Relaxed point defects in Ag2SnHgTe4 (I-4)

Each is one defect in a periodic cell, named by the atoms that it adds and removes. Nearby atoms may have rearranged, and its site needn't be the most stable one. Unless it was free, the lattice is the bulk crystal's, which may come from another functional.

One Te vacancy (Ag12Hg6Sn6Te23), relaxed in r2SCAN+rVV10:
47
Lattice="-9.6899 3.23 -6.3923 -3.23 9.6899 6.3923 -12.9199 6.46 -25.5692" pbc="T T T"
Ag -22.944 13.246 -28.393
Hg -19.104 9.287 -28.317
Ag -19.441 12.915 -25.557
Sn -22.633 16.116 -25.57
Sn -16.147 9.688 -25.523
Te -17.891 8.11 -24.022
Te -14.571 7.979 -20.851
Te -17.763 11.286 -20.789
Te -20.912 14.612 -20.821
Ag -16.594 15.819 -19.521
Ag -16.174 9.581 -19.243
Sn -19.42 12.889 -19.222
Sn -12.961 6.496 -19.126
Te -14.569 11.238 -17.651
Te -11.337 8.098 -17.546
Te -17.82 14.433 -17.546
Ag -16.154 12.792 -16.085
Hg -19.58 16.072 -16.058
Ag -9.713 6.509 -15.979
Hg -13.009 9.703 -15.828
Te -11.291 4.892 -14.385
Te -14.715 14.425 -14.355
Te -14.67 8.135 -14.27
Ag -12.969 6.498 -12.873
Ag -12.975 12.848 -12.837
Te -14.571 11.126 -11.348
Te -8.065 4.802 -11.17
Te -11.364 8.077 -11.232
Te -17.784 14.551 -11.161
Hg -15.929 12.903 -9.759
Ag -12.94 9.724 -9.661
Ag -6.37 3.301 -9.589
Hg -9.503 6.725 -9.627
Te -11.259 4.989 -8.03
Te -7.891 8.073 -7.869
Te -11.377 11.214 -7.947
Ag -9.589 9.694 -6.449
Sn -12.936 12.937 -6.4
Sn -6.879 6.078 -6.026
Te -11.261 8.115 -4.83
Te -4.798 4.914 -1.571
Te -8.02 8.141 -1.624
Te -11.228 11.409 -1.578
Te -4.897 8.113 1.579
Te -8.048 11.292 1.557
Hg -3.209 6.544 3.216
Ag -6.365 9.8 3.204
